Relaxed surfaces of NdAl3C3 (P63/mmc)

Miller indices refer to the conventional cell with roughly a = 3.5 Å, c = 17.7 Å. A slab's termination, or an adsorbate's site, needn't be the most stable one. Unless it was free, the lattice is the bulk crystal's, which may come from another functional.

A (0001) slab (12 Al, 12 C and 4 Nd atoms), relaxed in r2SCAN:
28
Lattice="3.4699 0 0 0 6.0101 0 0 0 33.1878" pbc="T T F"
Nd 0 0.197 8.055
C 1.735 5.113 9.314
C 0 1.941 9.74
Al 0 3.949 10.051
Al 1.735 1.075 10.252
Al 0 2.02 11.982
C 0 4.033 12.111
C 1.735 1.021 12.224
Al 1.735 5.029 12.358
Al 0 3.958 14.14
Al 1.735 1.062 14.179
C 1.735 4.997 14.734
C 0 2.019 14.964
Nd 1.735 3.017 16.629
Nd 0 5.998 16.559
C 1.735 0.986 18.224
C 0 4.019 18.454
Al 0 1.943 19.009
Al 1.735 5.057 19.048
Al 0 3.986 20.83
C 0 1.984 20.964
C 1.735 4.982 21.077
Al 1.735 0.985 21.205
Al 0 1.93 22.935
Al 1.735 5.066 23.137
C 1.735 1.064 23.448
C 0 3.902 23.873
Nd 1.735 2.808 25.133

A (0001) slab (6 Al, 6 C and 2 Nd atoms), relaxed in r2SCAN with the first 6 atoms held:
14
Lattice="3.4699 0 0 -1.735 3.0051 0 0 0 31.1945" pbc="T T F"
Nd 0 0 12.177
C 0 2.003 13.923
Al 1.735 1.002 14.601
C 1.735 1.002 16.594
Al 0 2.003 16.594
Al 1.735 1.002 18.587
Al 1.735 1.002 7.61
C 0 2.003 7.735
Al 0 2.003 9.727
C 1.735 1.002 10.524
C 0 2.003 19.279
Nd 0 0 20.971
C 1.735 1.002 22.991
Al 0 2.003 23.39

A (10-10) slab (24 Al, 24 C and 8 Nd atoms), relaxed in r2SCAN with the first 28 atoms held:
56
Lattice="3.4699 0 0 0 17.6678 0 0 0 28.5419" pbc="T T F"
C 1.735 1.746 11.767
Al 1.735 4.417 11.767
C 1.735 7.088 11.767
Al 1.735 11.258 11.767
C 1.735 13.251 11.767
Al 1.735 15.244 11.767
Nd 0 0 12.768
Nd 0 8.834 12.768
Al 1.735 2.424 13.77
C 1.735 4.417 13.77
Al 1.735 6.41 13.77
C 1.735 10.58 13.77
Al 1.735 13.251 13.77
C 1.735 15.922 13.77
C 0 1.746 14.772
Al 0 4.417 14.772
C 0 7.088 14.772
Al 0 11.258 14.772
C 0 13.251 14.772
Al 0 15.244 14.772
Nd 1.735 0 15.773
Nd 1.735 8.834 15.773
Al 0 2.424 16.775
C 0 4.417 16.775
Al 0 6.41 16.775
C 0 10.58 16.775
Al 0 13.251 16.775
C 0 15.922 16.775
C 1.735 4.417 7.979
Al 1.735 2.507 8.147
Al 1.735 6.327 8.147
C 0 1.677 8.808
C 0 7.157 8.808
Al 0 4.417 8.862
Nd 1.735 9.017 9.61
Nd 1.735 17.485 9.61
Al 0 2.393 10.811
C 0 4.417 10.844
Al 0 6.441 10.811
C 0 10.641 10.797
C 0 15.86 10.797
Al 0 13.251 10.92
Al 1.735 4.417 17.622
C 1.735 1.807 17.745
C 1.735 7.026 17.745
Al 1.735 11.227 17.731
C 1.735 13.251 17.698
Al 1.735 15.275 17.731
Nd 0 0.183 18.932
Nd 0 8.651 18.932
C 1.735 10.511 19.734
Al 1.735 13.251 19.68
C 1.735 15.991 19.734
Al 0 11.34 20.395
Al 0 15.161 20.395
C 0 13.251 20.563

A (10-11) slab (24 Al, 24 C and 8 Nd atoms), relaxed in r2SCAN with the first 21 atoms held:
56
Lattice="3.4699 0 0 1.735 17.9215 0 0 0 27.5447" pbc="T T F"
C 1.735 0.881 11.596
Al 1.735 3.515 12.044
C 3.47 9.758 12.09
Nd 1.735 16.914 12.291
C 1.735 6.148 12.492
Al 3.47 12.391 12.538
C 3.47 15.025 12.986
Al 1.735 10.258 13.191
C 1.735 12.223 13.525
Al 1.735 1.214 13.685
Nd 3.47 7.701 13.772
Al 1.735 14.188 13.86
C 1.735 3.179 14.019
Al 1.735 5.144 14.353
C 3.47 0.378 14.559
Al 3.47 3.011 15.007
C 1.735 9.254 15.053
Nd 3.47 16.41 15.254
C 3.47 5.644 15.455
Al 1.735 11.887 15.5
C 1.735 14.521 15.948
Al 1.735 2.221 8.14
C 1.735 4.108 8.283
C 3.47 1.348 8.685
Al 1.735 5.944 8.726
Nd 3.47 17.274 9.147
Al 3.47 3.985 9.173
C 1.735 10.604 9.467
C 3.47 6.577 9.557
Al 1.735 12.564 9.77
C 1.735 15.7 10.112
Al 3.47 10.78 10.292
Nd 1.735 8.331 10.516
C 3.47 12.826 10.606
Al 3.47 1.674 10.761
Al 3.47 14.767 10.875
C 3.47 3.657 11.147
Al 3.47 5.652 11.43
Al 3.47 9.777 16.09
Al 3.47 0.64 16.537
C 3.47 11.73 16.452
Nd 1.735 7.173 16.705
Al 3.47 13.721 16.775
C 3.47 2.659 17.056
Al 3.47 4.636 17.339
C 1.735 0.015 17.49
Al 1.735 2.042 17.737
C 3.47 8.615 18.189
Nd 1.735 15.988 18.331
Al 3.47 11.436 18.41
C 1.735 5.334 18.476
Al 1.735 9.388 18.934
C 3.47 14.081 18.898
C 1.735 11.27 19.284
Al 1.735 13.181 19.433
Nd 3.47 6.439 19.713

A (20-21) slab (42 Al, 42 C and 14 Nd atoms), relaxed in r2SCAN with the first 43 atoms held:
98
Lattice="3.4699 0 0 1.735 35.4631 0 0 0 28.0843" pbc="T T F"
Nd 1.735 26.152 11.796
Al 1.735 3.977 11.921
C 3.47 15.525 11.898
C 1.735 6.638 12.148
Al 3.47 19.68 12.251
C 3.47 21.666 12.42
Al 1.735 10.793 12.501
Nd 1.735 34.954 12.545
Al 3.47 23.652 12.589
C 1.735 12.779 12.67
Al 1.735 14.765 12.839
C 3.47 27.806 12.942
C 1.735 18.919 13.192
Al 3.47 30.468 13.169
Nd 3.47 8.293 13.294
Al 1.735 21.581 13.418
C 3.47 33.129 13.395
C 1.735 24.242 13.645
Al 1.735 1.821 13.748
C 1.735 3.807 13.917
Nd 3.47 17.095 14.042
Al 1.735 28.397 13.998
Al 1.735 5.793 14.086
C 1.735 30.383 14.167
Al 1.735 32.369 14.336
C 1.735 9.948 14.44
C 3.47 1.061 14.689
Al 1.735 12.609 14.666
Nd 3.47 25.897 14.791
Al 3.47 3.722 14.915
C 1.735 15.27 14.892
C 3.47 6.383 15.142
Al 1.735 19.425 15.246
C 1.735 21.411 15.415
Al 3.47 10.538 15.495
Nd 3.47 34.699 15.539
Al 1.735 23.397 15.583
C 3.47 12.524 15.664
Al 3.47 14.51 15.833
C 1.735 27.552 15.937
C 3.47 18.665 16.186
Al 1.735 30.213 16.163
Nd 1.735 8.038 16.288
Al 1.735 2.396 8.09
C 1.735 4.311 8.127
Al 1.735 6.2 8.464
C 3.47 1.499 8.669
Nd 3.47 26.663 8.765
Al 3.47 4.238 9.009
C 3.47 6.957 9.201
Nd 3.47 35.133 9.402
Al 1.735 19.948 9.536
C 1.735 21.892 9.55
Al 1.735 23.764 9.82
C 1.735 27.873 9.902
Nd 1.735 8.713 10.181
C 3.47 19.246 10.189
Al 3.47 21.646 10.418
Al 1.735 31.2 10.375
C 1.735 33.236 10.448
C 3.47 24.67 10.469
Al 3.47 2.023 10.743
Nd 1.735 17.121 10.913
C 3.47 4.028 10.985
Al 3.47 28.653 10.981
Al 3.47 6.069 11.145
C 3.47 30.643 11.108
Al 3.47 32.704 11.439
C 3.47 10.381 11.455
C 1.735 1.202 11.572
Al 3.47 12.556 11.814
Al 3.47 21.593 16.261
C 1.735 32.88 16.396
C 3.47 23.806 16.565
Al 3.47 1.495 16.804
C 3.47 3.469 16.894
Al 3.47 28.119 16.949
Al 3.47 5.627 17.034
C 3.47 30.116 17.077
Nd 1.735 17.024 17.217
Al 3.47 32.14 17.275
C 3.47 9.773 17.391
C 1.735 0.561 17.636
Al 3.47 12.298 17.639
Al 1.735 3.889 17.659
C 1.735 5.86 17.779
C 3.47 15.082 17.862
Nd 1.735 25.475 17.936
Al 1.735 10.41 18.198
C 1.735 12.299 18.519
Al 1.735 14.211 18.454
Nd 1.735 34.56 18.679
C 3.47 27.121 18.841
Al 3.47 30.104 19.079
C 3.47 32.476 19.35
Al 1.735 27.985 19.563
C 1.735 29.834 19.942
Al 1.735 31.755 20.016
